Relaxed structures: P42/mnm MnF2(100) on Fd-3m Ge(110)

3 cells of MnF2(100) on 2 of Ge(110), with [01-1] along [001]; the film is strained by −0.7% and −4.5% in the plane and +2.8% along its normal. The learned potential PET-MAD placed the film on the substrate, for up to three pairs of terminations. DFT then relaxed up to 6 Å on each side of the interface, with the rest of the substrate held and the rest of the film rigid, and the same atoms of each slab alone.

The interface (48 F, 44 Ge, 4 H and 24 Mn atoms), relaxed in r2SCAN+rVV10:
120
Lattice="0 5.658 0 -8.0016 0 0 0 0 56" pbc="T T F"
H -7.991 1.942 6.917
H -3.99 1.942 6.917
H -6 5.136 6.913
H -1.999 5.136 6.913
Ge -7.998 2.852 8.159
Ge -3.997 2.852 8.159
Ge -5.997 4.229 8.159
Ge -1.997 4.229 8.159
Ge -5.998 0.001 10.13
Ge -1.997 0.001 10.13
Ge -7.998 1.418 10.13
Ge -3.997 1.418 10.13
Ge -8 2.829 12.133
Ge -3.999 2.829 12.133
Ge -5.999 4.246 12.132
Ge -1.998 4.246 12.132
Ge -6.001 0 14.133
Ge -2 0 14.133
Ge -4.001 1.415 14.133
Ge 0 1.415 14.133
Ge -4.001 2.829 16.134
Ge 0 2.829 16.134
Ge -6.001 4.244 16.134
Ge -2 4.244 16.134
Ge -6.001 0 18.134
Ge -2 0 18.134
Ge -4.001 1.415 18.134
Ge 0 1.415 18.134
Ge -4.001 2.829 20.134
Ge 0 2.829 20.134
Ge -6.001 4.244 20.134
Ge -2 4.244 20.134
Ge -6.001 0 22.135
Ge -2 0 22.135
Ge -4.001 1.415 22.135
Ge 0 1.415 22.135
Ge -4.015 2.804 24.137
Ge -0.029 2.848 24.124
Ge -5.994 4.224 24.129
Ge -2.047 4.252 24.147
Ge -0.006 1.278 26.015
Ge -5.993 5.614 26.135
Ge -2.102 0.035 26.16
Ge -4.079 1.496 26.203
Ge -7.86 2.916 27.76
Ge -2.082 3.945 27.879
Ge -4.229 2.823 28.286
Ge -6.049 4.515 28.322
F -7.941 2.168 29.552
F -1.38 4.684 29.606
F -3.871 0.059 30.238
Mn -4.732 1.876 30.59
Mn -7.385 4.03 30.606
Mn -2.044 0.393 30.976
F -2.902 2.138 31.63
F -0.143 0.002 31.678
F -5.618 3.574 31.657
F -5.576 0.896 32.204
F -0.246 2.892 32.211
F -2.761 4.903 32.543
Mn -7.386 1.214 33.204
Mn -4.79 4.852 33.162
Mn -2.068 3.075 33.279
F -1.288 1.309 34.152
F -3.998 3.177 34.152
F -6.66 5.098 34.152
F -4.014 0.359 34.789
F -6.642 2.291 34.778
F -1.327 4.117 34.876
Mn -2.096 0.223 35.746
Mn -4.763 2.109 35.746
Mn -7.43 3.995 35.746
F -0.239 0.019 36.721
F -2.906 1.905 36.721
F -5.574 3.791 36.721
F -5.574 0.962 37.257
F -0.239 2.848 37.257
F -2.906 4.734 37.257
Mn -7.43 1.166 38.232
Mn -2.096 3.052 38.232
Mn -4.763 4.938 38.232
F -1.285 1.369 39.207
F -3.952 3.255 39.207
F -6.62 5.141 39.207
F -3.952 0.426 39.743
F -6.62 2.312 39.743
F -1.285 4.198 39.743
Mn -2.096 0.223 40.718
Mn -4.763 2.109 40.718
Mn -7.43 3.995 40.718
F -0.239 0.019 41.693
F -2.906 1.905 41.693
F -5.574 3.791 41.693
F -5.574 0.962 42.23
F -0.239 2.848 42.23
F -2.906 4.734 42.23
Mn -7.43 1.166 43.205
Mn -2.096 3.052 43.205
Mn -4.763 4.938 43.205
F -1.285 1.369 44.18
F -3.952 3.255 44.18
F -6.62 5.141 44.18
F -3.952 0.426 44.716
F -6.62 2.312 44.716
F -1.285 4.198 44.716
Mn -2.096 0.223 45.691
Mn -4.763 2.109 45.691
Mn -7.43 3.995 45.691
F -0.239 0.019 46.666
F -2.906 1.905 46.666
F -5.574 3.791 46.666
F -5.574 0.962 47.202
F -0.239 2.848 47.202
F -2.906 4.734 47.202
Mn -7.43 1.166 48.177
Mn -2.096 3.052 48.177
Mn -4.763 4.938 48.177
F -1.285 1.369 49.152
F -3.952 3.255 49.152
F -6.62 5.141 49.152

The strained slab of P42/mnm MnF2(100) alone (48 F and 24 Mn atoms), relaxed in r2SCAN+rVV10:
72
Lattice="0 5.658 0 -8.0016 0 0 0 0 33.6" pbc="T T F"
F -3.987 0.415 7.103
F -6.654 2.301 7.103
F -1.32 4.186 7.101
Mn -2.238 0.058 8.025
Mn -4.905 1.944 8.025
Mn -7.573 3.831 8.025
F -2.975 1.846 8.968
F -5.642 3.732 8.968
F -0.307 5.619 8.968
F -5.653 0.884 9.619
F -0.319 2.77 9.619
F -2.986 4.656 9.619
Mn -7.539 1.047 10.559
Mn -2.204 2.933 10.559
Mn -4.872 4.818 10.559
F -1.399 1.243 11.531
F -4.066 3.129 11.53
F -6.733 5.015 11.53
F -4.067 0.301 12.097
F -6.734 2.188 12.097
F -1.399 4.074 12.096
Mn -2.196 0.118 13.07
Mn -4.863 2.004 13.07
Mn -7.53 3.89 13.07
F -3.007 1.801 14.046
F -5.674 3.687 14.046
F -0.34 5.573 14.046
F -5.674 0.858 14.582
F -0.34 2.744 14.582
F -3.007 4.63 14.582
Mn -7.53 1.061 15.557
Mn -2.196 2.947 15.557
Mn -4.863 4.833 15.557
F -1.385 1.265 16.532
F -4.053 3.151 16.532
F -6.72 5.037 16.532
F -4.053 0.322 17.068
F -6.72 2.208 17.068
F -1.385 4.093 17.068
Mn -2.196 0.118 18.043
Mn -4.863 2.004 18.043
Mn -7.53 3.89 18.043
F -3.007 1.801 19.018
F -5.674 3.687 19.018
F -0.34 5.573 19.018
F -5.674 0.858 19.555
F -0.34 2.744 19.555
F -3.007 4.63 19.555
Mn -7.53 1.061 20.529
Mn -2.196 2.947 20.529
Mn -4.863 4.833 20.529
F -1.385 1.265 21.505
F -4.053 3.151 21.505
F -6.72 5.037 21.505
F -4.053 0.322 22.041
F -6.72 2.208 22.041
F -1.385 4.093 22.041
Mn -2.196 0.118 23.016
Mn -4.863 2.004 23.016
Mn -7.53 3.89 23.016
F -3.007 1.801 23.991
F -5.674 3.687 23.991
F -0.34 5.573 23.991
F -5.674 0.858 24.527
F -0.34 2.744 24.527
F -3.007 4.63 24.527
Mn -7.53 1.061 25.502
Mn -2.196 2.947 25.502
Mn -4.863 4.833 25.502
F -1.385 1.265 26.477
F -4.053 3.151 26.477
F -6.72 5.037 26.477
